Relaxed structures from a DFT study of a vacancy of Sn in free-standing monolayer SnS (puckered)

They can include metastable forms and reference structures, such as a clean host or a free molecule. Learned potentials proposed many of the starting structures, and made any amorphous part.

A slab (S50Sn49, charge +1, net moment 1 μB), relaxed in HSE06:
99
Lattice="19.8228 0 0 0 22.1929 0 0 0 19" pbc="T T F"
S 1.993 2.87 7.795
Sn 15.767 0.078 7.912
Sn 11.843 -0.002 8.034
Sn 0.054 0.079 8.026
Sn 19.811 4.603 8.03
S 17.823 20.481 8.017
Sn 4.053 22.145 7.997
Sn 15.895 4.403 8.085
Sn 11.886 4.463 8.138
Sn 0.036 17.721 8.065
Sn 3.983 17.681 8.144
Sn 11.893 17.702 8.111
Sn 15.86 17.739 8.056
Sn 7.945 22.14 8.113
Sn 7.916 4.664 8.214
Sn 3.933 8.83 8.216
Sn 0.011 8.857 8.183
Sn 11.906 8.861 8.216
Sn 15.856 8.876 8.191
Sn -0.001 13.256 8.176
Sn 3.966 13.266 8.221
Sn 7.931 13.279 8.24
Sn 11.884 13.279 8.232
Sn 15.858 13.268 8.175
Sn 7.923 17.682 8.168
Sn 7.896 8.858 8.264
S 13.882 2.681 8.447
S 17.897 2.67 8.412
S 2.076 20.505 8.406
S 13.835 20.488 8.372
S 9.857 2.793 8.515
S 13.903 15.998 8.537
S 17.868 16.049 8.509
S 5.942 20.435 8.548
S 9.899 20.414 8.485
S 1.97 7.097 8.591
S 5.922 7.093 8.615
S 9.906 7.112 8.624
S 13.88 7.116 8.564
S 17.829 7.141 8.561
S 1.98 11.537 8.606
S 5.948 11.545 8.641
S 9.91 11.532 8.648
S 17.835 11.534 8.586
S 13.87 11.555 8.608
S 5.951 15.944 8.582
S 1.964 15.994 8.569
S 9.906 15.985 8.586
S 5.985 2.794 8.666
Sn 3.657 3.148 9.406
S 15.889 0.381 10.472
S 3.882 0.928 10.493
Sn 17.918 20.205 10.476
S 19.586 0.106 10.573
S 8.04 0.398 10.641
S 11.901 0.486 10.565
S 0.012 4.837 10.592
S 15.881 4.83 10.621
S 3.951 18.21 10.65
S 11.937 18.249 10.613
S 15.944 18.413 10.556
S 19.805 18.461 10.576
S 11.932 4.855 10.685
S 3.946 9.326 10.745
S 11.907 9.315 10.748
S 15.854 9.322 10.724
S 19.81 9.323 10.718
S 3.939 13.787 10.746
S 15.882 13.809 10.69
S 19.802 13.784 10.694
S 7.916 18.231 10.696
S 7.932 4.955 10.767
S 7.905 9.287 10.801
S 7.94 13.787 10.761
S 11.92 13.81 10.752
Sn 17.884 2.114 10.919
Sn 2.028 20.105 10.944
Sn 13.893 20.063 10.922
Sn 9.994 2.245 11.009
Sn 13.919 2.173 10.955
Sn 17.847 15.542 11.043
Sn 9.948 19.957 11.028
S 3.849 4.849 11.075
Sn 17.855 6.547 11.064
Sn 1.835 6.642 11.11
Sn 9.985 6.635 11.147
Sn 13.933 6.586 11.074
Sn 5.955 6.681 11.122
Sn 1.959 11.054 11.133
Sn 13.891 11.054 11.134
Sn 17.832 11.059 11.114
Sn 1.969 15.503 11.096
Sn 5.943 15.516 11.119
Sn 9.921 15.527 11.121
Sn 13.897 15.551 11.066
Sn 5.935 19.898 11.063
Sn 6.229 2.125 11.205
Sn 9.917 11.038 11.161
Sn 5.919 11.051 11.162

A slab (S50Sn49, charge +1, net moment 1 μB), relaxed in HSE06:
99
Lattice="19.8228 0 0 0 22.1929 0 0 0 19" pbc="T T F"
Sn 11.838 0.014 7.743
Sn 15.758 0.091 7.687
Sn 11.91 17.575 7.7
Sn 0.031 17.73 7.742
Sn 15.872 17.688 7.678
Sn 7.942 22.049 7.728
Sn 15.812 13.246 7.825
Sn 7.927 17.675 7.763
Sn 3.966 17.761 7.829
S 17.813 20.497 7.761
Sn 0.041 0.065 7.907
Sn 15.887 4.413 7.941
Sn 15.744 8.901 7.939
Sn 0.084 13.269 7.866
Sn 3.994 13.284 7.92
Sn 7.889 13.257 7.916
Sn 11.834 13.296 7.857
Sn 4.034 22.165 7.918
Sn 11.871 4.48 7.966
Sn 19.817 4.454 7.996
Sn 11.879 8.857 8.003
Sn 19.583 9.145 7.957
S 13.82 20.492 8.048
Sn 7.898 4.68 8.112
Sn 4.067 8.68 8.113
Sn 7.968 8.881 8.132
S 9.941 15.868 8.137
S 13.969 15.851 8.103
S 17.857 16.006 8.126
S 6.016 20.3 8.125
S 9.929 20.384 8.104
S 17.982 11.366 8.224
S 1.961 15.999 8.23
S 5.915 15.992 8.219
S 2 20.485 8.192
S 17.853 2.642 8.321
S 13.878 2.709 8.258
S 9.833 2.823 8.304
S 17.782 7.278 8.337
S 2.022 11.555 8.334
S 13.855 11.566 8.275
S 1.916 2.716 8.371
S 2.573 6.401 8.425
S 13.84 7.12 8.39
S 5.912 11.486 8.364
S 9.877 11.551 8.361
S 5.667 3.044 8.462
S 9.913 7.101 8.483
S 6.043 7.099 8.641
Sn 3.617 4.23 9.033
S 7.927 0.435 10.238
S 11.958 18.11 10.201
S 15.883 18.325 10.185
Sn 17.878 20.099 10.21
S 15.819 0.317 10.262
S 11.856 0.455 10.282
S 15.958 13.691 10.32
S 8.019 18.096 10.266
S 3.944 18.272 10.342
S 19.74 18.359 10.257
S 19.495 0.008 10.446
S 4.139 0.163 10.439
S 3.951 13.84 10.43
S 7.896 13.824 10.414
S 11.932 13.818 10.368
S 19.809 13.798 10.369
S 11.934 4.844 10.522
S 15.884 4.903 10.461
S 19.759 4.976 10.535
S 0.074 9.287 10.472
S 11.899 9.411 10.506
S 15.826 9.426 10.462
S 3.945 9.307 10.589
S 7.959 9.41 10.638
Sn 9.937 19.815 10.632
Sn 13.855 19.984 10.576
Sn 13.848 2.111 10.749
S 7.97 4.939 10.672
Sn 13.922 15.492 10.653
Sn 17.853 15.55 10.666
Sn 9.887 15.603 10.699
Sn 2.002 20.076 10.735
Sn 5.909 20.051 10.694
Sn 17.803 2.011 10.808
Sn 9.882 2.165 10.773
Sn 17.839 11.085 10.805
Sn 13.861 11.174 10.834
Sn 1.977 15.55 10.757
Sn 5.946 15.612 10.764
Sn 5.906 1.956 10.931
Sn 13.909 6.594 10.906
Sn 17.805 6.701 10.875
Sn 1.993 11.092 10.865
Sn 5.93 11.117 10.904
Sn 9.949 11.174 10.906
Sn 1.906 6.639 11.004
Sn 10.011 6.61 11.012
Sn 6.075 6.704 11.192
S 3.979 4.874 11.322

A slab (S50Sn49, charge +2), relaxed in HSE06:
99
Lattice="19.8228 0 0 0 22.1929 0 0 0 19" pbc="T T F"
S 17.869 20.589 7.744
S 2.015 2.943 7.786
Sn 15.664 0.255 7.869
Sn 0.084 17.557 7.944
Sn 11.766 0.018 8.02
Sn 4.048 22.161 7.994
Sn 0.065 0.16 8.121
Sn 15.884 4.434 8.101
Sn 11.821 4.489 8.138
Sn 0.005 4.654 8.052
Sn 4.005 17.641 8.146
Sn 15.885 17.761 8.101
Sn 7.908 22.133 8.123
Sn 7.88 4.663 8.24
Sn 0.009 8.839 8.226
Sn 15.844 8.851 8.239
Sn 15.846 13.215 8.231
Sn 19.815 13.182 8.201
Sn 7.942 17.678 8.2
Sn 11.915 17.779 8.2
Sn 3.941 8.813 8.254
Sn 7.894 8.849 8.313
Sn 11.902 8.829 8.276
Sn 3.983 13.226 8.254
Sn 7.96 13.272 8.303
Sn 11.901 13.259 8.302
S 13.846 2.708 8.429
S 17.898 2.669 8.426
S 2.049 20.54 8.411
S 13.828 20.572 8.377
S 9.825 2.782 8.539
S 17.847 16.03 8.532
S 9.867 20.409 8.518
S 1.971 7.085 8.641
S 13.883 7.063 8.615
S 17.817 7.119 8.611
S 17.816 11.486 8.645
S 1.987 15.91 8.569
S 5.96 15.925 8.617
S 5.911 20.425 8.561
S 5.975 2.786 8.707
S 5.928 7.084 8.678
S 9.896 7.094 8.681
S 1.979 11.499 8.655
S 5.981 11.535 8.709
S 9.946 11.528 8.729
S 13.862 11.514 8.692
S 9.952 16.026 8.658
S 13.976 16.113 8.686
Sn 3.654 3.173 9.423
Sn 18.051 20.059 10.073
S 15.811 0.477 10.428
S 3.83 0.936 10.493
S 0.007 18.413 10.464
S 11.865 0.483 10.561
S 0.018 4.829 10.621
S 3.929 18.192 10.65
S 16.131 18.712 10.632
S 7.995 0.391 10.658
S 11.911 4.83 10.697
S 15.894 4.761 10.658
S 19.795 13.741 10.722
S 7.899 18.234 10.729
S 11.973 18.368 10.69
S 19.285 22.037 10.73
S 7.916 4.926 10.804
S 3.955 9.31 10.79
S 11.913 9.259 10.817
S 15.846 9.275 10.783
S 19.805 9.284 10.767
S 3.943 13.762 10.784
S 7.968 13.808 10.823
S 11.954 13.837 10.823
S 15.888 13.771 10.752
Sn 17.73 2.201 10.931
S 7.922 9.273 10.858
Sn 2.056 20.088 10.934
Sn 13.832 20.312 10.94
Sn 9.931 2.245 11.034
Sn 13.838 2.241 10.953
S 3.852 4.841 11.122
Sn 13.914 6.542 11.123
Sn 17.861 6.529 11.115
Sn 1.973 15.452 11.117
Sn 17.862 15.484 11.08
Sn 5.92 19.895 11.083
Sn 9.914 19.991 11.079
Sn 1.835 6.636 11.169
Sn 9.958 6.609 11.208
Sn 5.95 6.662 11.19
Sn 1.96 11.019 11.19
Sn 5.929 11.03 11.232
Sn 9.933 10.998 11.246
Sn 13.891 11 11.221
Sn 17.824 11.009 11.183
Sn 5.951 15.51 11.163
Sn 13.927 15.512 11.197
Sn 9.939 15.556 11.193
Sn 6.182 2.111 11.256

A slab (S50Sn49), relaxed in HSE06:
99
Lattice="19.8228 0 0 0 22.1929 0 0 0 19" pbc="T T F"
S 2.323 3.305 7.732
Sn 11.825 17.567 7.748
Sn 7.8 13.127 7.842
Sn 12.069 13.447 7.813
Sn 7.901 17.69 7.826
Sn 11.871 0.004 7.89
Sn 12.056 8.948 7.921
Sn 8.076 8.998 7.88
Sn 16.032 13.412 7.873
Sn 4.003 17.787 7.914
Sn 0.173 17.868 7.94
Sn 16.042 17.867 7.864
Sn 7.958 22.143 7.903
Sn 15.801 22.177 7.91
Sn 15.972 4.33 7.994
Sn 11.946 4.457 7.97
Sn 0.061 4.651 7.984
Sn 15.896 8.906 8.005
Sn 0.071 13.284 7.955
Sn 3.916 13.253 7.956
Sn 19.76 22.039 8.036
Sn 4.082 0.059 8.085
Sn 7.968 4.573 8.13
Sn 3.773 8.633 8.12
Sn 19.755 8.865 8.14
S 13.629 15.645 8.127
S 9.864 15.884 8.149
S 9.57 11.152 8.173
S 5.915 15.98 8.235
S 17.653 20.209 8.248
S 9.913 20.431 8.209
S 13.837 20.449 8.216
S 13.897 2.672 8.326
S 10.049 7.275 8.314
S 5.822 11.464 8.316
S 14.048 11.741 8.257
S 2.039 16.054 8.343
S 17.988 16.164 8.258
S 6.029 20.395 8.259
S 17.954 2.625 8.374
S 9.908 2.78 8.379
S 13.944 7.151 8.371
S 1.976 11.496 8.395
S 17.909 11.602 8.383
S 2.056 20.513 8.369
S 5.315 6.431 8.465
S 17.798 7.149 8.479
S 5.945 2.845 8.673
S 1.805 7.047 8.687
Sn 4.024 4.369 8.95
S 11.583 13.41 10.319
S 7.859 13.735 10.34
S 7.97 18.122 10.332
S 11.852 18.136 10.257
S 8.02 0.409 10.438
S 11.882 0.437 10.42
S 15.806 0.409 10.434
S 7.567 8.923 10.365
S 12.033 9.558 10.418
S 15.984 13.995 10.38
S 15.583 17.892 10.354
S 4.028 18.271 10.435
S 19.575 0.047 10.542
S 15.854 4.826 10.52
S 11.932 4.958 10.484
S 15.872 9.459 10.504
S 3.966 13.786 10.463
S 0.056 13.854 10.454
S 0.085 18.356 10.463
S 4.151 0.251 10.594
S 19.743 4.819 10.565
S 8.06 5.108 10.626
S 3.868 9.266 10.601
S 19.756 9.425 10.639
Sn 10.033 11.26 10.705
Sn 9.845 15.416 10.682
Sn 13.997 15.707 10.668
Sn 13.797 19.841 10.715
Sn 9.886 19.85 10.728
Sn 13.869 2.154 10.843
Sn 5.907 10.92 10.836
Sn 13.985 11.284 10.803
Sn 5.951 15.531 10.765
Sn 17.972 15.684 10.796
Sn 5.979 20.015 10.811
Sn 17.973 20.121 10.831
Sn 17.868 2.058 10.866
Sn 9.947 2.176 10.871
Sn 13.938 6.627 10.881
Sn 10.045 6.819 10.861
Sn 1.951 11.102 10.936
Sn 17.823 11.191 10.924
Sn 2.046 15.562 10.859
Sn 2.103 20.071 10.906
Sn 17.804 6.541 10.983
Sn 6.024 6.767 11.017
Sn 5.979 1.925 11.146
Sn 1.766 6.528 11.248
S 3.665 4.707 11.268

A slab (S50Sn49), relaxed in HSE06:
99
Lattice="19.8228 0 0 0 22.1929 0 0 0 19" pbc="T T F"
S 6.101 20.457 7.673
Sn 8.079 0.046 7.844
Sn 12.006 0.036 8.134
Sn 3.624 0.335 8.083
Sn 3.965 17.737 8.088
Sn 7.942 17.734 8.089
Sn 7.87 4.485 8.228
Sn 11.867 17.643 8.214
Sn 15.838 22.09 8.229
Sn 3.845 4.284 8.32
Sn 11.953 4.478 8.279
Sn 7.901 8.862 8.347
Sn 3.957 13.242 8.313
Sn 7.933 13.208 8.287
Sn 15.822 17.685 8.277
Sn 0 17.79 8.282
Sn 19.648 22.166 8.294
Sn 0.154 4.184 8.417
Sn 15.977 4.457 8.365
Sn 0.03 8.842 8.417
Sn 3.926 8.822 8.359
Sn 11.905 8.856 8.392
Sn 11.889 13.298 8.374
Sn 15.864 13.334 8.404
Sn 19.813 13.294 8.399
S 10.024 20.509 8.394
S 5.946 2.65 8.528
S 9.886 2.723 8.508
Sn 15.891 8.815 8.451
S 5.959 16.038 8.526
S 1.91 20.559 8.497
S 13.945 2.768 8.645
S 17.718 20.278 8.586
S 13.847 20.408 8.606
S 5.928 7.119 8.709
S 9.927 7.114 8.709
S 5.934 11.503 8.716
S 9.903 11.491 8.728
S 13.795 15.876 8.652
S 9.836 15.987 8.693
S 17.873 16.023 8.693
S 2.036 16.06 8.69
S 17.884 2.638 8.767
S 13.866 7.043 8.777
S 1.967 7.103 8.799
S 17.872 7.106 8.792
S 1.972 11.554 8.773
S 13.887 11.593 8.79
S 17.834 11.566 8.819
S 2.102 2.427 8.868
Sn 5.991 20.319 10.052
S 7.754 0.106 10.436
S 4.213 18.594 10.53
S 7.758 18.623 10.585
S 4.366 22.151 10.611
S 11.922 0.574 10.664
S 11.802 18.228 10.701
S 19.635 0.114 10.825
S 15.838 0.399 10.753
S 3.994 4.812 10.842
S 7.898 4.867 10.765
S 4.006 13.821 10.812
S 7.881 13.773 10.789
S 15.735 18.09 10.773
S 0.081 18.332 10.774
S 11.795 4.735 10.851
S 0.049 4.792 10.915
S 15.9 4.877 10.906
S 0.005 9.347 10.945
S 3.963 9.323 10.884
S 7.926 9.301 10.871
S 11.9 9.337 10.91
S 11.822 13.781 10.887
S 0.044 13.869 10.903
S 15.874 13.89 10.908
Sn 9.947 20.163 10.948
Sn 5.995 2.022 11.003
Sn 10.082 2.397 11
S 15.836 9.298 10.968
Sn 2.011 20.193 11.045
Sn 5.961 15.575 11.071
Sn 13.86 19.86 11.134
Sn 13.977 2.202 11.151
Sn 5.885 6.579 11.221
Sn 9.844 6.592 11.21
Sn 5.946 11.043 11.248
Sn 9.881 15.483 11.207
Sn 2.022 15.563 11.201
Sn 13.871 15.626 11.2
Sn 17.848 15.642 11.23
Sn 17.929 20.093 11.154
Sn 17.919 2.007 11.268
Sn 2.022 6.491 11.308
Sn 13.91 6.552 11.272
Sn 17.958 6.55 11.305
Sn 17.838 11.05 11.327
Sn 2.001 11.06 11.295
Sn 9.894 11.064 11.251
Sn 13.867 11.078 11.3

A slab (S50Sn49), relaxed in HSE06:
99
Lattice="19.8228 0 0 0 22.1929 0 0 0 19" pbc="T T F"
Sn 11.892 17.533 7.709
Sn 11.814 13.301 7.834
Sn 7.911 17.687 7.768
Sn 15.873 17.706 7.773
Sn 7.958 22.06 7.76
Sn 15.835 22.138 7.846
Sn 11.898 22.181 7.817
Sn 7.869 13.222 7.875
Sn 0.074 13.323 7.897
Sn 3.982 13.299 7.911
Sn 15.782 13.346 7.854
Sn 0.029 17.798 7.865
Sn 3.962 17.771 7.859
Sn 15.91 4.384 7.987
Sn 19.793 4.435 8.019
Sn 11.91 4.481 7.976
Sn 11.892 8.878 7.983
Sn 15.757 8.937 7.951
Sn 19.589 9.195 7.995
Sn 3.999 22.172 7.987
Sn 19.785 22.159 8.039
Sn 7.921 4.681 8.107
Sn 4.051 8.687 8.091
Sn 7.961 8.893 8.088
S 13.914 15.774 8.078
S 9.898 15.856 8.121
S 9.946 20.388 8.122
S 17.99 11.401 8.229
S 1.984 16.006 8.244
S 5.922 15.993 8.211
S 17.877 16.023 8.186
S 6.022 20.329 8.153
S 13.826 20.419 8.154
S 17.773 20.354 8.172
S 1.922 2.721 8.338
S 13.888 2.717 8.31
S 9.86 2.834 8.313
S 5.886 11.465 8.32
S 9.847 11.513 8.31
S 2.011 11.585 8.334
S 13.859 11.61 8.26
S 2.007 20.451 8.285
S 17.859 2.627 8.399
S 5.675 3.051 8.446
S 2.561 6.402 8.395
S 9.919 7.131 8.448
S 13.855 7.152 8.385
S 17.792 7.318 8.352
S 6.028 7.099 8.596
Sn 3.616 4.234 9.002
S 11.904 18.038 10.215
S 7.955 0.449 10.262
S 11.868 0.458 10.34
S 11.872 13.782 10.337
S 8.004 18.109 10.266
S 15.757 18.085 10.261
S 15.791 0.354 10.385
S 15.947 13.737 10.351
S 0 13.828 10.399
S 3.972 13.829 10.416
S 7.877 13.77 10.371
S 0.009 18.265 10.382
S 3.991 18.251 10.375
S 19.626 0.1 10.549
S 4.165 0.188 10.493
S 11.931 4.901 10.52
S 15.885 4.943 10.491
S 0.064 9.34 10.51
S 11.9 9.441 10.479
S 15.822 9.473 10.468
S 19.761 4.991 10.552
S 3.932 9.311 10.563
S 7.939 9.403 10.594
Sn 13.899 15.536 10.642
Sn 9.935 19.8 10.638
S 7.978 4.976 10.655
Sn 9.873 15.545 10.679
Sn 5.951 15.586 10.748
Sn 17.858 15.601 10.716
Sn 13.87 19.821 10.66
Sn 5.926 20.052 10.716
Sn 17.896 20.085 10.744
Sn 13.868 2.124 10.808
Sn 9.912 2.175 10.782
Sn 17.831 11.144 10.803
Sn 13.85 11.22 10.814
Sn 1.992 15.579 10.766
Sn 2 20.012 10.814
Sn 5.926 1.983 10.925
Sn 17.865 1.978 10.893
Sn 13.912 6.64 10.9
Sn 17.811 6.726 10.881
Sn 2.001 11.123 10.861
Sn 5.923 11.12 10.861
Sn 9.932 11.191 10.855
Sn 1.911 6.65 10.972
Sn 10.012 6.662 10.978
Sn 6.072 6.735 11.142
S 3.974 4.892 11.291

A slab (S50Sn49, charge +1, net moment 1 μB), relaxed in HSE06:
99
Lattice="19.8228 0 0 0 22.1929 0 0 0 19" pbc="T T F"
S 6.073 20.469 7.699
Sn 8.064 0.096 7.84
Sn 3.907 17.601 7.938
Sn 11.938 0.012 7.991
Sn 15.771 0.036 7.998
Sn 19.775 0.109 8.118
Sn 3.737 0.339 8.14
Sn 15.813 17.705 8.124
Sn 19.795 17.716 8.1
Sn 7.924 17.762 8.089
S 17.752 20.417 8.105
Sn 7.888 4.477 8.213
Sn 11.938 4.501 8.2
Sn 11.858 17.741 8.192
Sn 15.943 4.452 8.266
Sn 3.942 8.788 8.344
Sn 7.907 8.818 8.334
Sn 11.906 8.812 8.346
Sn 3.96 13.196 8.268
Sn 7.939 13.233 8.29
Sn 19.816 13.234 8.295
Sn 15.841 13.277 8.319
Sn 0.192 4.182 8.39
Sn 3.827 4.251 8.352
Sn 0.027 8.794 8.36
Sn 15.913 8.81 8.351
Sn 11.881 13.291 8.351
S 13.861 20.447 8.433
S 9.953 20.488 8.376
S 1.947 20.598 8.416
S 5.923 2.634 8.547
S 13.916 2.722 8.537
S 9.935 2.764 8.473
S 5.947 16.022 8.504
S 17.893 2.63 8.64
S 1.954 15.989 8.586
S 13.836 16 8.638
S 17.841 16.011 8.57
S 5.947 7.079 8.708
S 9.905 7.06 8.692
S 13.911 7.076 8.713
S 17.869 7.058 8.726
S 1.979 11.513 8.728
S 5.952 11.514 8.716
S 9.927 11.53 8.738
S 13.847 11.564 8.745
S 17.825 11.554 8.747
S 9.84 16.07 8.711
S 1.977 7.079 8.781
S 2.088 2.362 8.943
Sn 5.774 20.056 10.016
S 8.001 0.41 10.414
S 4 18.422 10.414
S 11.904 0.455 10.531
S 15.852 0.363 10.565
S 15.878 18.336 10.636
S 19.766 18.409 10.599
S 7.678 18.67 10.623
Sn 17.858 20.118 10.56
S 19.507 0.023 10.687
S 11.845 18.352 10.672
S 4.528 22.025 10.712
S 7.91 4.779 10.764
S 11.912 4.812 10.76
S 15.891 4.799 10.809
S 0.01 13.832 10.806
S 3.968 13.818 10.774
S 7.894 13.814 10.797
S 15.851 13.863 10.824
S 0.029 4.767 10.88
S 3.987 4.808 10.861
S 3.975 9.296 10.872
S 7.939 9.297 10.861
S 11.896 9.277 10.872
S 15.859 9.307 10.875
S 19.812 9.317 10.886
S 11.863 13.857 10.874
Sn 9.952 20.258 10.941
Sn 6.077 2.081 11.035
Sn 9.941 2.198 10.961
Sn 13.904 2.166 11.027
Sn 13.861 20.055 10.997
Sn 1.918 20.219 10.951
Sn 17.841 2.047 11.139
Sn 1.983 15.517 11.121
Sn 5.926 15.57 11.061
Sn 17.836 15.595 11.122
Sn 5.915 6.537 11.226
Sn 9.9 6.519 11.199
Sn 13.914 6.538 11.223
Sn 17.913 6.508 11.243
Sn 5.951 11.02 11.249
Sn 9.878 15.533 11.219
Sn 13.866 15.601 11.171
Sn 2.001 6.485 11.301
Sn 1.987 11.014 11.258
Sn 9.912 11.014 11.255
Sn 13.875 11.019 11.26
Sn 17.839 11.041 11.271

A slab (S50Sn49, charge -1, net moment 1 μB), relaxed in HSE06:
99
Lattice="19.8228 0 0 0 22.1929 0 0 0 19" pbc="T T F"
Sn 11.896 17.592 7.867
Sn 7.936 17.689 7.93
Sn 15.853 17.681 7.938
Sn 7.901 13.25 7.982
Sn 0.014 13.289 8.044
Sn 3.942 13.287 8.035
Sn 11.906 13.253 7.965
Sn 15.891 13.253 7.994
Sn 0.004 17.778 8.02
Sn 3.954 17.787 8.017
Sn 7.942 22.148 7.984
Sn 15.837 22.099 7.975
Sn 11.891 22.17 7.984
Sn 3.935 4.415 8.122
Sn 7.858 4.374 8.114
Sn 11.885 4.453 8.086
Sn 3.937 8.786 8.13
Sn 15.909 8.816 8.122
Sn 7.907 8.866 8.093
Sn 11.888 8.851 8.077
Sn 19.787 22.148 8.143
S 1.951 2.743 8.239
Sn 15.892 4.495 8.177
Sn 0.025 8.784 8.157
S 9.925 15.863 8.247
Sn 3.97 22.177 8.185
S 13.86 15.865 8.267
S 5.923 15.999 8.332
S 17.862 15.988 8.344
S 17.755 20.33 8.323
S 6 20.384 8.31
S 9.94 20.422 8.308
S 13.853 20.408 8.308
S 9.905 2.707 8.434
S 13.901 2.752 8.444
S 5.901 11.521 8.411
S 9.887 11.522 8.375
S 13.924 11.499 8.372
S 17.878 11.53 8.437
S 1.982 16.027 8.393
S 1.966 20.419 8.43
S 5.891 2.625 8.497
S 17.918 2.742 8.54
Sn 0.107 4.303 8.541
S 5.941 7.131 8.522
S 9.897 7.129 8.467
S 13.897 7.119 8.491
S 1.978 11.547 8.456
S 1.945 7.007 8.589
S 17.904 7.036 8.571
S 8.001 18.107 10.417
S 11.891 18.105 10.376
S 15.78 18.091 10.433
S 7.976 0.392 10.513
S 11.903 0.444 10.503
S 15.814 0.409 10.495
S 11.898 13.724 10.464
S 0.004 13.818 10.547
S 3.965 13.821 10.536
S 7.907 13.781 10.483
S 15.874 13.786 10.494
S 19.797 18.243 10.534
S 3.98 18.26 10.529
S 7.922 4.882 10.625
S 11.884 4.914 10.61
S 3.946 9.348 10.626
S 15.883 9.349 10.616
S 7.926 9.383 10.598
S 11.894 9.382 10.577
S 4.124 0.134 10.688
S 19.639 0.14 10.652
S 3.976 4.866 10.675
S 15.855 4.928 10.699
S 0.012 9.356 10.651
Sn 9.909 15.523 10.79
Sn 13.877 15.524 10.811
Sn 9.907 19.835 10.813
Sn 13.87 19.819 10.818
Sn 9.91 2.141 10.934
Sn 13.87 2.157 10.933
S 0.026 4.9 10.948
Sn 5.939 11.103 10.939
Sn 9.909 11.138 10.911
Sn 13.88 11.123 10.903
Sn 1.984 15.563 10.906
Sn 5.958 15.576 10.858
Sn 17.828 15.571 10.871
Sn 17.868 20.046 10.88
Sn 5.9 20.085 10.873
Sn 5.884 2.007 11.002
Sn 17.886 1.971 11.048
Sn 5.93 6.585 11.039
Sn 9.882 6.631 10.981
Sn 13.857 6.65 11.015
Sn 1.988 11.107 10.979
Sn 17.854 11.108 10.963
Sn 1.975 20.001 10.955
Sn 2.073 6.604 11.133
Sn 17.833 6.657 11.109

A slab (S50Sn49, charge -1, net moment 1 μB), relaxed in HSE06:
99
Lattice="19.8228 0 0 0 22.1929 0 0 0 19" pbc="T T F"
S 1.581 2.342 7.818
Sn 4.16 0.088 7.927
Sn 0.142 0.157 8.041
Sn 19.688 4.336 7.968
Sn 8.004 0.039 8.147
Sn 15.81 4.406 8.131
Sn 4.036 17.727 8.131
Sn 15.763 22.021 8.101
Sn 11.9 4.5 8.198
Sn 7.979 4.691 8.221
Sn 0.053 8.75 8.198
Sn 3.923 8.674 8.218
Sn 15.909 8.905 8.243
Sn 7.88 13.118 8.245
Sn 3.961 13.229 8.23
Sn 0.05 13.318 8.206
Sn 15.966 13.441 8.244
Sn 11.819 17.554 8.2
Sn 7.916 17.689 8.223
Sn 0.154 17.904 8.15
Sn 15.975 17.902 8.203
Sn 11.87 22.153 8.157
Sn 7.901 8.917 8.309
Sn 11.953 9.006 8.279
Sn 11.958 13.42 8.303
S 17.733 2.619 8.429
S 2.179 20.67 8.37
S 13.834 2.704 8.514
S 17.531 20.093 8.467
S 9.903 20.43 8.537
S 13.765 20.358 8.543
S 6.006 20.531 8.524
S 6.149 2.848 8.595
S 9.922 2.807 8.564
S 1.956 6.965 8.609
S 5.871 6.991 8.627
S 17.837 7.113 8.569
S 13.916 7.203 8.616
S 9.742 11.335 8.626
S 1.971 11.549 8.605
S 17.885 11.63 8.608
S 14.002 11.736 8.639
S 13.604 15.675 8.582
S 5.95 15.971 8.584
S 2.038 16.068 8.554
S 18.01 16.229 8.57
S 9.997 7.277 8.659
S 5.861 11.451 8.663
S 9.8 15.909 8.655
Sn 3.63 3.364 9.117
S 3.918 1.102 10.321
S 19.816 4.686 10.534
S 19.592 0.162 10.559
S 15.8 0.415 10.599
S 4.008 18.313 10.617
S 0.218 18.537 10.646
S 8.037 0.462 10.67
S 11.891 0.48 10.667
S 15.865 4.849 10.661
S 11.943 4.959 10.725
S 3.87 9.22 10.742
S 19.815 9.316 10.708
S 3.937 13.796 10.736
S 0.058 13.876 10.706
S 15.582 17.914 10.722
S 11.8 18.156 10.701
S 7.882 18.282 10.732
S 8.015 5.046 10.766
S 7.784 9.171 10.838
S 15.921 9.393 10.756
S 12.018 9.497 10.799
S 11.665 13.516 10.83
S 7.824 13.687 10.762
S 16.021 14.008 10.753
Sn 2.167 20.245 10.914
Sn 17.848 2.099 10.95
Sn 13.893 2.187 11.025
Sn 17.927 6.458 11.048
Sn 5.957 20.014 11.032
Sn 18.022 20.242 10.979
Sn 6.164 2.252 11.115
Sn 9.984 2.261 11.056
S 3.888 4.817 11.143
Sn 1.862 6.465 11.13
Sn 13.951 6.646 11.107
Sn 5.963 6.726 11.143
Sn 1.965 11.005 11.117
Sn 17.906 11.093 11.111
Sn 9.978 11.201 11.141
Sn 5.92 15.485 11.105
Sn 2.03 15.585 11.076
Sn 13.996 15.711 11.094
Sn 17.988 15.7 11.087
Sn 13.81 19.825 11.066
Sn 9.901 19.974 11.064
Sn 9.992 6.748 11.164
Sn 5.874 10.913 11.182
Sn 13.994 11.195 11.151
Sn 9.842 15.346 11.173
